Relaxed point defects in ZrMnSi (P-62m)

Each is one defect in a periodic cell, named by the atoms that it adds and removes. Nearby atoms may have rearranged, and its site needn't be the most stable one. Unless it was free, the lattice is the bulk crystal's, which may come from another functional.

One Zr vacancy (Mn18Si18Zr17, net moment 50.2 μB), relaxed in r2SCAN:
53
Lattice="3.3463 -5.796 7.5659 -6.6926 0 7.5659 -3.3463 -5.796 -7.5659" pbc="T T T"
Si -3.343 -5.796 -5.672
Mn -4.163 -7.206 -3.779
Mn -1.7 -5.796 -3.789
Mn -4.163 -4.386 -3.779
Zr -1.954 -8.194 -1.899
Zr -6.124 -5.796 -1.916
Si -3.345 -5.796 -1.902
Zr -1.954 -3.398 -1.899
Mn -0.816 -10.188 0.001
Si -6.691 -7.693 0.02
Si -0.008 -7.734 0.013
Mn -4.16 -7.21 -0.027
Mn -8.401 -5.796 0.002
Mn -1.741 -5.796 0.019
Mn -4.16 -4.382 -0.027
Si -6.691 -3.899 0.02
Si -0.008 -3.858 0.013
Mn -0.816 -1.404 0.001
Zr -5.318 -9.167 1.89
Zr -1.974 -8.184 1.892
Si -3.45 -5.796 1.888
Zr 0.577 -5.796 1.894
Zr -1.974 -3.408 1.892
Zr -5.318 -2.425 1.89
Si -3.353 -9.661 3.777
Si -6.686 -7.694 3.766
Si -0.01 -7.731 3.78
Mn -4.162 -7.206 3.803
Mn -1.745 -5.796 3.765
Mn -4.162 -4.386 3.803
Si -6.686 -3.898 3.766
Si -0.01 -3.861 3.78
Si -3.353 -1.931 3.777
Zr -5.31 -9.186 5.677
Zr -1.972 -8.199 5.682
Zr -6.123 -5.796 5.705
Si -3.348 -5.796 5.683
Zr 0.571 -5.796 5.672
Zr -1.972 -3.393 5.682
Zr -5.31 -2.406 5.677
Si -0.001 -7.724 7.564
Mn -4.155 -7.204 7.562
Mn -1.724 -5.796 7.58
Mn -4.155 -4.388 7.562
Si -0.001 -3.868 7.564
Zr -5.291 -9.19 9.461
Si -3.347 -5.796 9.461
Zr 0.572 -5.796 9.458
Zr -5.291 -2.402 9.461
Mn -1.728 -5.796 11.347
Mn -4.154 -7.2 11.359
Mn -4.154 -4.392 11.359
Si -3.347 -5.796 13.247

One Mn vacancy (Mn17Si18Zr18, net moment 45.4 μB), relaxed in r2SCAN:
53
Lattice="3.3463 -5.796 7.5659 -6.6926 0 7.5659 -3.3463 -5.796 -7.5659" pbc="T T T"
Si -3.314 -5.796 -5.689
Mn -4.174 -7.201 -3.78
Mn -1.725 -5.796 -3.789
Mn -4.174 -4.391 -3.78
Zr -1.966 -8.189 -1.892
Zr -6.162 -5.796 -1.853
Si -3.371 -5.796 -1.894
Zr -1.966 -3.403 -1.892
Mn -0.83 -10.171 0.002
Si -3.348 -9.658 0.001
Mn -4.167 -7.208 -0.003
Mn -1.732 -5.796 0.006
Mn -4.167 -4.384 -0.003
Si -3.348 -1.934 0.001
Mn -0.83 -1.421 0.002
Zr -5.3 -9.199 1.902
Zr -1.968 -8.189 1.89
Zr -6.164 -5.796 1.851
Si -3.385 -5.796 1.894
Zr 0.577 -5.796 1.889
Zr -1.968 -3.403 1.89
Zr -5.3 -2.393 1.902
Si -3.348 -9.664 3.789
Si -6.695 -7.725 3.783
Si 0.004 -7.729 3.781
Mn -4.168 -7.205 3.785
Mn -1.727 -5.796 3.771
Mn -4.168 -4.387 3.785
Si -6.695 -3.867 3.783
Si 0.004 -3.863 3.781
Si -3.348 -1.928 3.789
Zr -5.307 -9.186 5.666
Zr -1.955 -8.186 5.668
Zr -6.123 -5.796 5.676
Si -3.35 -5.796 5.671
Zr 0.587 -5.796 5.683
Zr -1.955 -3.406 5.668
Zr -5.307 -2.406 5.666
Si -3.329 -9.615 7.567
Si -6.688 -7.745 7.568
Mn -4.163 -7.19 7.573
Mn -1.715 -5.796 7.562
Mn -4.163 -4.402 7.573
Si -6.688 -3.847 7.568
Si -3.329 -1.977 7.567
Zr -5.307 -9.192 9.468
Si -3.333 -5.796 9.465
Zr 0.58 -5.796 9.457
Zr -5.307 -2.4 9.468
Mn -4.164 -7.201 11.35
Mn -1.718 -5.796 11.373
Mn -4.164 -4.391 11.35
Si -3.307 -5.796 13.262

One Si vacancy (Mn18Si17Zr18, net moment 50.2 μB), relaxed in r2SCAN:
53
Lattice="3.3463 -5.796 7.5659 -6.6926 0 7.5659 -3.3463 -5.796 -7.5659" pbc="T T T"
Mn -4.17 -7.223 -3.759
Mn -1.698 -5.796 -3.759
Mn -4.17 -4.369 -3.759
Zr -1.961 -8.195 -1.891
Zr -6.116 -5.796 -1.891
Si -3.346 -5.796 -1.897
Zr -1.961 -3.397 -1.891
Mn -0.821 -10.17 -0.02
Mn -4.161 -7.207 -0.008
Mn -8.397 -5.796 -0.02
Mn -1.716 -5.796 -0.008
Mn -4.161 -4.384 -0.008
Mn -0.821 -1.422 -0.02
Zr -5.308 -9.194 1.889
Zr -1.965 -8.188 1.891
Zr -6.108 -5.796 1.891
Si -3.346 -5.796 1.886
Zr 0.577 -5.796 1.889
Zr -1.965 -3.404 1.891
Zr -5.308 -2.398 1.889
Si -3.35 -9.66 3.775
Si -6.691 -7.731 3.775
Si 0.002 -7.725 3.775
Mn -4.156 -7.198 3.785
Mn -1.728 -5.796 3.785
Mn -4.156 -4.394 3.785
Si -6.691 -3.861 3.775
Si 0.002 -3.867 3.775
Si -3.35 -1.932 3.775
Zr -5.307 -9.193 5.666
Zr -1.962 -8.193 5.682
Zr -6.115 -5.796 5.682
Si -3.346 -5.796 5.688
Zr 0.576 -5.796 5.666
Zr -1.962 -3.399 5.682
Zr -5.307 -2.399 5.666
Si -3.354 -9.656 7.573
Si -6.685 -7.732 7.573
Si 0 -7.719 7.573
Mn -4.165 -7.214 7.578
Mn -1.709 -5.796 7.578
Mn -4.165 -4.378 7.578
Si -6.685 -3.86 7.573
Si 0 -3.873 7.573
Si -3.354 -1.936 7.573
Zr -5.375 -9.309 9.46
Si -3.346 -5.796 9.459
Zr 0.71 -5.796 9.46
Zr -5.375 -2.283 9.46
Mn -4.168 -7.22 11.337
Mn -1.702 -5.796 11.337
Mn -4.168 -4.372 11.337
Si -3.346 -5.796 13.231
